Relaxed point defects in PbTa2O6 (Pnma)

Each is one defect in a periodic cell, named by the atoms that it adds and removes. Nearby atoms may have rearranged, and its site needn't be the most stable one. Unless it was free, the lattice is the bulk crystal's, which may come from another functional.

One O vacancy (O47Pb8Ta16, charge +2), loosely relaxed in r2SCAN:
71
Lattice="0 7.6558 -5.704 0 7.6558 5.704 11.0602 0 0" pbc="T T T"
Ta 3.925 7.683 -5.518
O 8.686 7.297 -4.84
O 5.749 7.382 -4.48
O 0.288 7.416 -4.045
O 3.064 7.388 -3.701
O 9.611 9.572 -3.596
Ta 9.474 7.699 -3.054
Pb 5.904 9.572 -3.067
Ta 1.608 3.774 -2.703
Pb 5.203 5.721 -2.651
O 9.475 5.75 -2.658
Ta 1.557 7.346 -2.557
Ta 1.559 11.798 -2.556
O 7.911 3.473 -1.989
O 1.458 5.64 -1.961
O 7.936 8.021 -1.986
O 7.938 11.121 -1.983
O 10.83 3.496 -1.637
O 10.884 7.97 -1.648
O 10.884 11.174 -1.649
O 5.285 3.566 -1.22
O 5.297 7.916 -1.234
O 5.297 11.231 -1.234
O 2.428 8.111 -0.973
O 2.428 11.031 -0.973
O 2.405 3.401 -0.908
O 7.001 5.743 -0.742
O 7.001 13.401 -0.741
Ta 7.094 3.851 -0.19
O 3.843 5.744 -0.187
Ta 7.121 7.64 -0.194
Ta 7.12 11.506 -0.193
O 3.841 13.4 -0.185
Pb 10.529 5.709 -0.102
Pb 10.53 13.447 -0.105
Pb 0.392 1.917 0.093
O 7.164 1.916 0.205
Ta 3.928 3.797 0.189
Ta 3.961 7.684 0.171
Pb 0.326 9.571 0.161
O 7.163 9.572 0.199
Ta 3.962 11.453 0.173
O 4.044 9.571 0.739
O 4.063 1.915 0.758
O 8.688 4.192 0.863
O 8.683 7.29 0.862
O 8.682 11.857 0.863
O 5.75 4.103 1.225
O 5.754 7.394 1.21
O 5.754 11.745 1.212
O 0.255 7.358 1.64
O 0.254 11.791 1.642
O 0.292 4.067 1.657
O 3.067 4.105 2.003
O 3.133 7.273 1.977
O 3.132 11.875 1.975
O 9.602 9.572 2.09
O 1.66 9.574 2.537
Ta 9.474 3.792 2.653
Ta 9.467 7.69 2.666
Pb 5.914 9.572 2.657
Ta 9.466 11.458 2.666
O 9.477 5.737 3.042
Ta 1.607 7.718 3.001
Pb 5.203 5.76 3.051
O 1.457 5.85 3.74
O 7.908 8.011 3.711
O 10.828 7.989 4.068
O 5.285 7.925 4.485
O 2.406 8.088 4.794
Ta 7.092 7.639 5.514

One Ta vacancy (O48Pb8Ta15, charge -5), relaxed in r2SCAN:
71
Lattice="0 7.6558 -5.704 0 7.6558 5.704 11.0602 0 0" pbc="T T T"
Ta 3.97 7.704 -5.484
O 8.657 7.317 -4.869
O 5.815 7.405 -4.478
O 0.228 7.29 -4.081
O 3.19 7.198 -3.707
O 9.595 9.554 -3.597
O 1.653 9.418 -3.222
Ta 9.515 7.648 -3.101
Pb 6.016 9.623 -3.059
O 9.383 5.726 -2.691
Ta 1.597 7.673 -2.694
Ta 1.575 3.831 -2.59
Pb 5.106 5.676 -2.644
O 7.793 11.138 -2.078
O 7.919 3.454 -2.043
O 1.439 5.699 -2.042
O 7.944 8.002 -2.015
O 10.827 7.926 -1.667
O 10.775 3.569 -1.635
O 10.5 11.16 -1.424
O 5.284 3.567 -1.264
O 5.309 7.97 -1.252
O 5.22 11.202 -1.214
O 2.428 8.04 -0.885
O 2.324 3.479 -0.762
O 6.993 5.749 -0.811
O 6.98 13.398 -0.727
O 2.266 11.097 -0.483
Pb 10.869 13.301 -0.378
O 3.94 5.77 -0.293
Ta 7.111 11.501 -0.278
Ta 7.098 3.85 -0.246
Pb 10.656 5.698 -0.183
Ta 7.126 7.626 -0.227
O 3.921 13.399 -0.164
Pb 0.497 9.698 0.039
O 7.162 1.917 0.15
Ta 3.975 7.688 0.178
O 7.17 9.555 0.154
Ta 3.876 11.468 0.244
Ta 3.896 3.844 0.316
Pb 0.53 2.06 0.449
O 4.113 1.918 0.779
O 8.667 7.286 0.842
O 4.146 9.549 0.794
O 8.642 11.821 0.831
O 8.549 4.219 0.872
O 5.791 4.108 1.202
O 5.785 7.339 1.181
O 5.828 11.716 1.246
O 0.04 4.106 1.505
O 0.241 7.34 1.626
O 0.254 11.736 1.636
O 3.139 7.291 1.947
O 3.3 4.334 1.958
O 9.573 9.568 2.08
O 3.203 11.85 2.11
Ta 9.518 7.692 2.646
Pb 5.924 9.629 2.635
Ta 9.489 11.456 2.595
Ta 9.621 3.816 2.655
O 1.658 9.6 2.721
Pb 4.903 5.633 3.023
O 9.446 5.758 3.068
Ta 1.573 7.573 3.072
O 7.924 8.009 3.684
O 1.488 5.897 3.79
O 10.81 7.983 4.044
O 5.293 7.936 4.484
O 2.474 8.095 4.851
Ta 7.11 7.624 5.469

One Ta vacancy (O48Pb8Ta15, charge -4, atomic moments summing to 0.9 μB), loosely relaxed in r2SCAN:
71
Lattice="0 7.6558 -5.704 0 7.6558 5.704 11.0602 0 0" pbc="T T T"
Ta 3.975 7.705 -5.49
O 8.675 7.306 -4.879
O 5.814 7.406 -4.481
O 0.22 7.248 -4.117
O 3.198 7.186 -3.712
O 9.624 9.56 -3.569
O 1.619 9.399 -3.29
Ta 9.502 7.635 -3.107
Pb 6.01 9.618 -3.059
O 9.384 5.726 -2.673
Ta 1.611 7.656 -2.712
Ta 1.582 3.843 -2.592
Pb 5.124 5.673 -2.638
O 1.434 5.701 -2.05
O 7.804 11.141 -2.073
O 7.913 3.455 -2.041
O 7.949 8.001 -2.013
O 10.779 3.569 -1.654
O 10.845 7.918 -1.697
O 10.514 11.205 -1.393
O 5.286 3.569 -1.254
O 5.317 7.966 -1.25
O 5.226 11.197 -1.212
O 2.441 8.055 -0.924
O 2.31 3.468 -0.769
O 7.002 5.749 -0.802
O 6.982 13.397 -0.723
O 2.255 11.099 -0.479
Pb 10.92 13.268 -0.369
O 3.923 5.77 -0.298
Ta 7.113 11.501 -0.273
Ta 7.091 3.85 -0.235
Pb 10.657 5.712 -0.184
Ta 7.134 7.624 -0.215
O 3.914 13.397 -0.172
Pb 0.507 9.684 0.024
O 7.173 1.916 0.158
Ta 3.982 7.688 0.167
O 7.185 9.556 0.162
Ta 3.878 11.47 0.235
Ta 3.886 3.847 0.322
Pb 0.505 2.077 0.435
O 4.106 1.916 0.772
O 4.128 9.543 0.792
O 8.659 11.849 0.826
O 8.533 4.229 0.908
O 8.671 7.273 0.863
O 5.779 4.106 1.205
O 5.778 7.34 1.178
O 5.825 11.711 1.244
O 0.029 4.108 1.498
O 0.245 7.357 1.639
O 0.253 11.756 1.615
O 3.292 4.337 1.963
O 3.124 7.278 1.952
O 9.58 9.571 2.079
O 3.2 11.841 2.109
Pb 5.912 9.632 2.638
Ta 9.469 11.458 2.597
Ta 9.609 3.828 2.656
Ta 9.516 7.706 2.662
O 1.634 9.591 2.713
Pb 4.924 5.63 3.021
O 9.488 5.764 3.119
Ta 1.582 7.605 3.069
O 7.921 8.013 3.685
O 1.433 5.886 3.807
O 10.81 7.979 4.07
O 5.296 7.934 4.484
O 2.462 8.091 4.85
Ta 7.11 7.624 5.47

One Pb vacancy (O48Pb7Ta16, charge -2), loosely relaxed in r2SCAN:
71
Lattice="0 7.6558 -5.704 0 7.6558 5.704 11.0602 0 0" pbc="T T T"
Ta 3.946 7.697 -5.501
O 8.677 7.284 -4.873
O 5.799 7.386 -4.479
O 0.228 7.354 -4.041
O 3.138 7.302 -3.706
O 9.514 9.57 -3.521
Ta 9.489 7.687 -3.084
Pb 5.973 9.573 -3.041
O 1.65 9.571 -2.907
Pb 5.092 5.735 -2.658
O 9.387 5.737 -2.677
Ta 1.554 7.643 -2.677
Ta 1.553 11.5 -2.675
Ta 1.55 3.83 -2.614
O 1.473 5.738 -2.092
O 7.911 3.456 -2.019
O 7.889 7.986 -2.017
O 7.891 11.157 -2.017
O 10.824 3.595 -1.669
O 10.792 7.909 -1.618
O 10.795 11.232 -1.62
O 5.298 3.551 -1.226
O 5.265 7.923 -1.222
O 5.266 11.224 -1.224
O 2.472 3.474 -0.91
O 6.969 5.736 -0.761
O 2.362 7.973 -0.82
O 2.362 11.168 -0.821
O 6.968 13.409 -0.764
Ta 7.124 3.847 -0.223
O 3.925 5.734 -0.165
Pb 10.691 5.683 -0.212
Ta 7.115 7.626 -0.22
Ta 7.117 11.517 -0.22
O 3.926 13.408 -0.168
Pb 10.689 13.46 -0.214
O 7.163 1.916 0.191
Ta 3.951 3.79 0.209
Ta 3.92 7.672 0.217
Pb 0.401 9.566 0.191
O 7.156 9.573 0.169
Ta 3.921 11.469 0.218
O 4.074 9.572 0.749
O 4.109 1.914 0.784
O 8.677 4.205 0.831
O 8.675 7.291 0.822
O 8.677 11.857 0.82
O 5.797 4.096 1.225
O 5.783 7.389 1.227
O 5.783 11.754 1.226
O 0.244 7.384 1.588
O 0.242 11.76 1.59
O 0.227 4.136 1.662
O 3.137 4.183 1.998
O 3.13 7.295 2.003
O 3.128 11.854 2
O 9.592 9.571 2.076
Ta 9.49 3.787 2.613
Ta 9.493 7.669 2.645
O 1.624 9.573 2.613
Pb 5.958 9.572 2.636
Ta 9.501 11.464 2.639
O 9.388 5.748 3.027
Pb 5.096 5.748 3.053
Ta 1.546 7.658 3.086
O 1.473 5.749 3.608
O 7.905 8.03 3.683
O 10.82 7.892 4.033
O 5.294 7.94 4.479
O 2.462 8.009 4.799
Ta 7.122 7.64 5.487

One Pb vacancy (O48Pb7Ta16, charge -1, atomic moments summing to 0.9 μB), loosely relaxed in r2SCAN:
71
Lattice="0 7.6558 -5.704 0 7.6558 5.704 11.0602 0 0" pbc="T T T"
Ta 3.953 7.697 -5.503
O 8.684 7.271 -4.865
O 5.795 7.386 -4.483
O 0.224 7.337 -4.02
O 3.138 7.3 -3.706
O 9.518 9.571 -3.523
Ta 9.476 7.697 -3.086
Pb 5.956 9.573 -3.045
O 1.649 9.572 -2.917
Pb 5.111 5.736 -2.655
O 9.406 5.737 -2.655
Ta 1.57 7.652 -2.672
Ta 1.57 11.495 -2.672
Ta 1.566 3.831 -2.612
O 1.459 5.735 -2.087
O 7.911 3.444 -2.021
O 7.887 7.98 -2.017
O 7.887 11.161 -2.018
O 10.827 3.613 -1.682
O 10.795 7.926 -1.605
O 10.794 11.22 -1.605
O 5.306 3.55 -1.222
O 5.264 7.919 -1.221
O 5.264 11.226 -1.224
O 2.479 3.455 -0.927
O 6.974 5.733 -0.759
O 2.34 7.987 -0.81
O 2.338 11.151 -0.808
O 6.976 13.411 -0.762
Ta 7.126 3.845 -0.217
O 3.91 5.733 -0.174
Pb 10.705 5.671 -0.21
Ta 7.109 7.626 -0.217
Ta 7.111 11.517 -0.217
O 3.908 13.409 -0.177
Pb 10.704 13.469 -0.209
O 7.175 1.916 0.202
Ta 3.955 3.789 0.203
Ta 3.919 7.671 0.214
Pb 0.381 9.569 0.212
O 7.164 9.572 0.17
Ta 3.918 11.47 0.213
O 4.065 9.571 0.743
O 4.106 1.914 0.785
O 8.687 4.219 0.835
O 8.677 7.278 0.824
O 8.678 11.867 0.823
O 5.796 4.096 1.223
O 5.775 7.39 1.224
O 5.776 11.754 1.222
O 0.24 7.401 1.566
O 0.24 11.742 1.565
O 0.224 4.151 1.684
O 3.138 4.187 1.998
O 3.128 7.291 2
O 3.128 11.856 1.998
O 9.628 9.571 2.059
Ta 9.475 3.783 2.615
Ta 9.479 7.659 2.639
O 1.591 9.572 2.57
Pb 5.939 9.571 2.633
Ta 9.481 11.475 2.638
O 9.402 5.749 3.047
Pb 5.114 5.748 3.055
Ta 1.564 7.655 3.092
O 1.462 5.752 3.617
O 7.908 8.04 3.681
O 10.825 7.873 4.022
O 5.304 7.94 4.482
O 2.476 8.031 4.778
Ta 7.125 7.642 5.488

One interstitial O atom (O49Pb8Ta16, charge -2), loosely relaxed in r2SCAN:
73
Lattice="0 7.6558 -5.704 0 7.6558 5.704 11.0602 0 0" pbc="T T T"
Ta 3.942 7.735 -5.53
O 8.659 7.322 -4.84
O 5.736 7.434 -4.509
O 0.242 7.393 -4.103
O 3.141 7.34 -3.739
O 9.523 9.543 -3.588
O 1.592 9.589 -3.132
Ta 9.468 7.643 -3.023
Pb 5.637 9.76 -3.05
Ta 1.63 3.818 -2.669
O 9.438 5.731 -2.694
Ta 1.577 7.649 -2.676
Pb 5.099 5.733 -2.582
O 1.509 5.744 -2.159
O 7.917 3.502 -2.024
O 7.949 8.023 -1.952
O 7.824 11.098 -1.942
O 10.876 3.559 -1.654
O 10.844 7.947 -1.665
O 10.814 11.229 -1.654
O 5.257 3.645 -1.218
O 5.293 8.026 -1.212
O 5.304 11.242 -1.162
O 2.588 3.375 -1.094
O 2.392 8.034 -0.884
O 2.336 11.143 -0.897
O 6.963 5.798 -0.775
O 6.978 13.422 -0.704
Ta 7.043 3.904 -0.252
Pb 10.709 13.323 -0.289
O 3.889 13.433 -0.262
O 4.003 5.822 -0.247
Ta 7.124 7.689 -0.189
Pb 0.012 5.628 -0.065
Ta 7.096 11.543 -0.132
O 7.128 1.951 0.131
Pb 0.433 9.649 0.07
Ta 3.868 11.509 0.137
Pb 0.303 1.83 0.245
Ta 3.975 7.738 0.206
O 7.175 9.603 0.262
Ta 3.807 3.943 0.365
O 4.01 1.956 0.656
O 4.025 9.62 0.746
O 8.711 11.861 0.847
O 8.518 4.205 0.941
O 8.633 7.299 0.894
O 2.063 4.682 0.975
O 5.73 4.163 1.196
O 5.759 7.437 1.225
O 5.765 11.784 1.272
O 11.052 3.969 1.63
O 0.224 7.361 1.645
O 0.237 11.728 1.577
O 3.12 11.912 1.916
O 3.16 7.3 1.998
O 9.588 9.559 2.141
O 3.601 3.824 2.444
O 1.629 9.549 2.555
Ta 9.519 11.453 2.64
Ta 9.367 3.77 2.669
Ta 9.449 7.657 2.651
Pb 5.879 9.661 2.714
Ta 1.63 3.913 2.811
Ta 1.58 7.656 3.026
O 9.386 5.731 3.105
Pb 5.198 5.77 3.1
O 1.458 5.719 3.531
O 7.899 8.015 3.713
O 10.817 7.917 4.069
O 5.269 7.954 4.451
O 2.345 8.01 4.83
Ta 7.108 7.686 5.535

One interstitial O atom (O49Pb8Ta16, charge -1, atomic moments summing to 0.9 μB), loosely relaxed in r2SCAN:
73
Lattice="0 7.6558 -5.704 0 7.6558 5.704 11.0602 0 0" pbc="T T T"
Ta 3.933 7.7 -5.521
O 8.671 7.312 -4.853
O 5.751 7.428 -4.488
O 0.232 7.416 -4.093
O 3.121 7.321 -3.729
O 9.527 9.568 -3.59
Ta 9.461 7.673 -3.051
O 1.606 9.602 -3.091
Pb 5.886 9.622 -3.026
Ta 1.561 11.544 -2.798
Ta 1.622 3.834 -2.657
O 9.427 5.746 -2.663
Ta 1.57 7.636 -2.658
Pb 5.094 5.725 -2.595
O 1.461 5.75 -2.128
O 7.918 3.482 -2.031
O 7.903 8.036 -1.999
O 7.824 11.116 -1.976
O 10.802 11.241 -1.662
O 10.854 3.566 -1.643
O 10.815 7.94 -1.648
O 5.278 3.607 -1.215
O 5.287 7.988 -1.235
O 5.289 11.235 -1.202
O 2.601 3.39 -1.088
O 2.386 8.032 -0.875
O 2.332 11.145 -0.891
O 6.974 5.779 -0.78
O 6.989 13.421 -0.698
Ta 7.082 3.874 -0.259
Pb 10.687 13.362 -0.252
Pb 10.722 5.717 -0.157
O 3.992 5.789 -0.218
Ta 7.118 7.664 -0.203
Ta 7.088 11.529 -0.153
O 3.902 13.431 -0.248
Pb 0.411 9.63 0.146
Ta 3.879 11.484 0.139
Pb 0.358 1.885 0.21
O 7.171 1.943 0.172
Ta 3.957 7.704 0.194
O 7.176 9.592 0.221
Ta 3.913 3.855 0.331
O 4.016 1.946 0.744
O 4.035 9.605 0.73
O 8.69 11.867 0.846
O 8.582 4.237 0.887
O 8.665 7.294 0.855
O 2.153 4.51 1.086
O 5.772 4.119 1.2
O 5.772 7.437 1.206
O 5.753 11.767 1.246
O 0.013 4.045 1.615
O 0.217 7.369 1.626
O 0.225 11.749 1.585
O 3.104 11.907 1.912
O 3.154 7.306 1.992
O 9.586 9.573 2.11
O 3.573 4.083 2.452
O 1.601 9.561 2.571
Ta 9.511 11.465 2.625
Ta 9.385 3.804 2.656
Ta 9.453 7.68 2.655
Pb 5.873 9.629 2.671
Ta 1.577 7.645 3.02
Pb 5.264 5.765 3.073
O 9.369 5.754 3.088
O 1.422 5.742 3.552
O 7.887 8.029 3.701
O 10.805 7.941 4.066
O 5.275 7.98 4.487
O 2.361 8.026 4.827
Ta 7.106 7.671 5.521

One interstitial Ta atom (O48Pb8Ta17, charge +5), loosely relaxed in r2SCAN:
73
Lattice="0 7.6558 -5.704 0 7.6558 5.704 11.0602 0 0" pbc="T T T"
Ta 4.016 7.613 -5.416
O 8.735 7.325 -4.928
O 5.809 7.365 -4.463
O 0.267 7.376 -4.078
O 3.167 7.245 -3.655
O 9.663 9.616 -3.64
Ta 9.468 7.732 -3.102
O 1.646 9.535 -3.065
Pb 5.956 9.589 -3.024
O 9.387 5.74 -2.776
Pb 5.243 5.74 -2.689
Ta 1.577 3.923 -2.641
Ta 1.577 7.557 -2.642
Ta 1.592 11.283 -2.412
O 7.902 11.141 -2.055
O 7.905 3.451 -2.037
O 1.416 5.741 -1.973
O 7.904 8.028 -2.035
O 10.78 3.562 -1.659
O 10.78 7.917 -1.658
O 10.849 11.23 -1.739
O 5.254 3.58 -1.265
O 5.253 7.901 -1.266
O 5.281 11.224 -1.194
O 2.379 3.417 -0.855
O 2.38 8.064 -0.858
O 7.058 5.74 -0.761
O 7.004 13.396 -0.77
O 2.392 11.094 -0.735
Pb 10.162 5.741 -0.505
Ta 7.094 3.833 -0.236
Ta 7.092 7.649 -0.234
Ta 7.127 11.504 -0.21
O 3.889 13.395 -0.189
O 3.419 5.741 0.041
Pb 10.596 13.396 -0.047
O 7.136 1.909 0.156
Pb 0.333 2.025 0.246
Ta 3.98 3.646 0.169
Ta 3.98 7.832 0.167
Pb 0.331 9.456 0.248
O 7.136 9.572 0.156
Ta 4.016 11.519 0.288
O 4.077 1.889 0.818
O 8.677 4.151 0.818
O 8.674 7.327 0.82
O 4.077 9.589 0.819
O 8.736 11.813 0.775
O 5.725 4.122 1.163
O 5.724 7.353 1.163
O 5.809 11.767 1.241
Ta 1.849 5.738 1.29
O 0.481 4.303 1.483
O 0.484 7.177 1.481
O 0.268 11.761 1.626
O 3.026 4.199 1.963
O 3.024 7.281 1.962
O 3.166 11.892 2.049
O 9.662 9.519 2.063
Ta 9.406 3.837 2.613
Ta 9.404 7.644 2.615
O 1.648 9.602 2.644
Ta 9.47 11.405 2.602
Pb 5.955 9.549 2.679
O 9.464 5.74 2.974
Pb 5.254 5.741 3.092
O 1.64 5.74 3.328
Ta 1.592 7.853 3.293
O 7.899 7.992 3.648
O 10.849 7.905 3.964
O 5.28 7.914 4.511
O 2.393 8.039 4.969
Ta 7.125 7.634 5.495

One interstitial Ta atom (O48Pb8Ta17, charge +4, atomic moments summing to 0.7 μB), loosely relaxed in r2SCAN:
73
Lattice="0 7.6558 -5.704 0 7.6558 5.704 11.0602 0 0" pbc="T T T"
Ta 4.017 7.62 -5.438
O 8.729 7.332 -4.931
O 5.818 7.365 -4.48
O 0.273 7.404 -4.094
O 3.19 7.259 -3.666
O 9.657 9.606 -3.632
Ta 9.47 7.716 -3.092
O 1.64 9.539 -3.034
Pb 5.983 9.582 -3.035
O 9.422 5.74 -2.833
Ta 1.592 3.905 -2.663
Pb 5.241 5.741 -2.712
Ta 1.592 7.575 -2.664
Ta 1.55 11.31 -2.406
O 1.43 5.74 -2.071
O 7.911 11.136 -2.056
O 7.908 3.464 -2.032
O 7.906 8.015 -2.032
O 10.795 3.577 -1.664
O 10.795 7.902 -1.663
O 10.825 11.199 -1.667
O 5.253 3.578 -1.271
O 5.252 7.903 -1.271
O 5.285 11.22 -1.215
O 2.373 3.453 -0.851
O 2.374 8.029 -0.855
O 7.006 5.74 -0.774
O 6.995 13.396 -0.791
O 2.392 11.108 -0.731
Pb 10.308 5.742 -0.456
Ta 7.105 3.851 -0.23
Ta 7.105 7.631 -0.23
Ta 7.138 11.498 -0.228
O 3.906 13.395 -0.198
O 3.476 5.74 0.047
Pb 10.575 13.397 -0.044
O 7.134 1.916 0.139
O 7.135 9.565 0.14
Ta 3.988 3.646 0.168
Ta 3.985 7.832 0.168
Pb 0.339 2.014 0.264
Pb 0.34 9.461 0.263
Ta 4.017 11.513 0.266
O 4.092 1.885 0.804
O 8.659 4.161 0.843
O 8.658 7.319 0.844
O 4.093 9.593 0.806
O 8.731 11.806 0.772
O 5.724 4.12 1.171
Ta 1.859 5.741 1.242
O 5.723 7.357 1.169
O 5.817 11.767 1.225
O 0.389 4.25 1.593
O 0.39 7.23 1.591
O 0.273 11.733 1.611
O 2.954 4.141 1.913
O 2.954 7.34 1.915
O 3.187 11.876 2.036
O 9.657 9.53 2.071
Ta 9.441 3.838 2.621
Ta 9.439 7.641 2.621
Ta 9.47 11.42 2.611
O 1.641 9.597 2.675
Pb 5.982 9.556 2.668
O 9.45 5.74 3.022
Pb 5.246 5.74 3.093
O 1.619 5.739 3.339
Ta 1.551 7.824 3.297
O 7.908 7.997 3.646
O 10.825 7.936 4.034
O 5.284 7.918 4.49
O 2.391 8.024 4.973
Ta 7.138 7.641 5.477

One interstitial Pb atom (O48Pb9Ta16, charge +4), loosely relaxed in r2SCAN:
73
Lattice="0 7.6558 -5.704 0 7.6558 5.704 11.0602 0 0" pbc="T T T"
Ta 3.993 7.622 -5.437
O 8.734 7.323 -4.925
O 5.804 7.357 -4.462
O 0.282 7.33 -4.037
O 9.669 9.599 -3.654
O 3.143 7.234 -3.65
Ta 9.485 7.734 -3.118
O 1.675 9.545 -2.966
Pb 5.986 9.58 -3.021
O 9.355 5.739 -2.776
Pb 5.148 5.739 -2.662
Ta 1.577 3.83 -2.631
Ta 1.578 7.65 -2.632
Ta 1.616 11.476 -2.497
O 7.932 3.449 -2.02
O 7.932 8.029 -2.019
O 7.933 11.123 -2.027
O 1.429 5.74 -1.81
O 10.861 11.217 -1.733
O 10.771 3.555 -1.638
O 10.771 7.922 -1.637
O 5.273 3.546 -1.243
O 5.274 7.934 -1.245
O 5.283 11.222 -1.196
O 2.347 7.975 -0.752
O 2.434 11.091 -0.797
O 6.996 13.396 -0.786
O 2.344 3.507 -0.747
O 7.11 5.74 -0.718
Pb 9.869 5.743 -0.496
Ta 7.087 3.797 -0.242
Ta 7.087 7.684 -0.241
Ta 7.122 11.523 -0.206
O 3.896 13.395 -0.173
O 3.786 5.74 -0.147
Pb 10.656 13.396 -0.122
O 7.133 1.897 0.172
Pb 0.369 2.003 0.192
Ta 4.023 3.652 0.237
Ta 4.023 7.826 0.235
Pb 0.368 9.477 0.191
O 7.135 9.583 0.17
Ta 3.991 11.51 0.267
Pb 1.684 5.74 0.473
O 8.647 4.112 0.841
O 8.645 7.366 0.843
O 8.735 11.814 0.778
O 4.089 1.877 0.854
O 4.09 9.602 0.853
O 5.748 4.096 1.205
O 5.748 7.382 1.204
O 5.804 11.774 1.241
O 0.389 4.208 1.52
O 0.393 7.273 1.513
O 0.283 11.807 1.668
O 3.028 4.259 1.915
O 3.029 7.223 1.914
O 9.667 9.536 2.049
O 3.143 11.902 2.054
Ta 9.445 3.828 2.629
Ta 9.443 7.655 2.63
Ta 9.486 11.404 2.586
O 1.676 9.591 2.738
Pb 5.986 9.559 2.68
O 9.443 5.74 2.971
Pb 5.172 5.74 3.074
Ta 1.618 7.659 3.207
O 1.522 5.74 3.636
O 7.933 8.012 3.68
O 10.862 7.916 3.97
O 5.283 7.918 4.51
O 2.435 8.041 4.907
Ta 7.12 7.614 5.5

One interstitial Pb atom (O48Pb9Ta16, charge +2), loosely relaxed in r2SCAN:
73
Lattice="0 7.6558 -5.704 0 7.6558 5.704 11.0602 0 0" pbc="T T T"
Ta 3.976 7.641 -5.484
O 8.713 7.308 -4.915
O 5.795 7.355 -4.488
O 0.274 7.409 -4.093
O 3.188 7.28 -3.686
O 9.613 9.576 -3.622
Ta 9.494 7.715 -3.112
O 1.667 9.556 -2.994
Pb 5.993 9.578 -3.037
O 9.38 5.74 -2.797
Ta 1.603 3.849 -2.67
Pb 5.143 5.738 -2.67
Ta 1.603 7.633 -2.671
Ta 1.568 11.465 -2.545
O 1.5 5.741 -2.131
O 7.97 3.468 -1.974
O 7.968 8.013 -1.977
O 7.913 11.088 -1.998
O 10.813 3.607 -1.65
O 10.812 7.87 -1.65
O 10.821 11.188 -1.586
O 5.317 3.551 -1.238
O 5.318 7.934 -1.24
O 5.285 11.212 -1.227
O 2.411 3.518 -0.826
O 2.41 7.963 -0.826
O 2.394 11.099 -0.798
O 6.982 13.397 -0.802
O 7.124 5.741 -0.694
Pb 9.792 5.74 -0.459
Ta 7.095 3.798 -0.211
O 3.96 5.743 -0.153
Ta 7.1 7.688 -0.21
Ta 7.124 11.527 -0.215
O 3.899 13.393 -0.207
Pb 10.669 13.398 -0.14
O 7.147 1.898 0.194
Pb 0.375 1.969 0.218
Ta 4.035 3.711 0.231
Ta 4.038 7.759 0.224
Pb 0.374 9.505 0.218
O 7.148 9.584 0.194
Ta 3.977 11.481 0.222
Pb 1.613 5.741 0.381
O 4.11 1.893 0.786
O 4.111 9.584 0.788
O 8.713 11.832 0.791
O 8.624 4.123 0.914
O 8.627 7.359 0.912
O 5.77 4.081 1.243
O 5.773 7.399 1.24
O 5.795 11.777 1.218
O 0.273 11.729 1.612
O 0.231 4.062 1.682
O 0.233 7.419 1.682
O 3.048 4.202 1.936
O 3.052 7.281 1.939
O 3.186 11.859 2.016
O 9.612 9.559 2.082
Ta 9.494 11.417 2.591
Ta 9.487 3.811 2.69
Ta 9.49 7.666 2.692
O 1.667 9.581 2.71
Pb 5.99 9.557 2.669
Pb 5.14 5.737 3.071
O 9.425 5.74 3.057
Ta 1.572 7.672 3.157
O 1.475 5.74 3.595
O 7.912 8.047 3.703
O 10.821 7.947 4.119
O 5.284 7.926 4.477
O 2.395 8.033 4.905
Ta 7.124 7.616 5.488

One interstitial Pb atom (O48Pb9Ta16, charge +3, atomic moments summing to 0.9 μB), relaxed in r2SCAN:
73
Lattice="0 7.6558 -5.704 0 7.6558 5.704 11.0602 0 0" pbc="T T T"
Ta 3.988 7.635 -5.465
O 8.721 7.309 -4.914
O 5.801 7.356 -4.478
O 0.276 7.37 -4.069
O 3.167 7.259 -3.674
O 9.639 9.585 -3.636
Ta 9.49 7.727 -3.114
O 1.669 9.549 -2.976
Pb 5.991 9.576 -3.03
O 9.367 5.739 -2.771
Ta 1.589 3.843 -2.657
Pb 5.142 5.74 -2.673
Ta 1.589 7.636 -2.658
Ta 1.588 11.466 -2.518
O 7.948 3.457 -2
O 1.484 5.74 -2.006
O 7.947 8.021 -2
O 7.93 11.106 -2.013
O 10.79 3.586 -1.64
O 10.791 7.89 -1.64
O 10.837 11.202 -1.643
O 5.295 3.551 -1.238
O 5.296 7.93 -1.24
O 5.286 11.215 -1.216
O 2.372 3.513 -0.787
O 2.374 7.967 -0.789
O 2.412 11.096 -0.794
O 6.99 13.396 -0.797
O 7.124 5.74 -0.704
Pb 9.851 5.741 -0.473
Ta 7.093 3.795 -0.226
Ta 7.093 7.686 -0.225
Ta 7.126 11.525 -0.215
O 3.901 13.395 -0.194
O 3.873 5.74 -0.144
Pb 10.66 13.396 -0.134
O 7.143 1.897 0.184
Pb 0.371 1.989 0.206
Ta 4.022 3.682 0.234
Ta 4.024 7.796 0.232
Pb 0.371 9.491 0.206
O 7.144 9.584 0.183
Ta 3.986 11.499 0.238
Pb 1.637 5.741 0.424
O 4.103 1.885 0.819
O 4.103 9.594 0.818
O 8.721 11.829 0.79
O 8.645 4.119 0.869
O 8.644 7.36 0.87
O 5.759 4.089 1.222
O 5.759 7.389 1.221
O 5.801 11.776 1.226
O 0.29 4.099 1.626
O 0.292 7.382 1.623
O 0.276 11.767 1.636
O 3.034 4.22 1.929
O 3.035 7.261 1.928
O 3.166 11.878 2.03
O 9.637 9.55 2.065
Ta 9.491 11.41 2.589
Ta 9.478 3.82 2.658
Ta 9.477 7.661 2.658
O 1.669 9.587 2.726
Pb 5.992 9.562 2.672
O 9.436 5.74 3.009
Pb 5.15 5.74 3.068
Ta 1.59 7.668 3.187
O 1.495 5.74 3.606
O 7.93 8.027 3.691
O 10.837 7.933 4.06
O 5.286 7.924 4.49
O 2.413 8.038 4.91
Ta 7.125 7.614 5.49
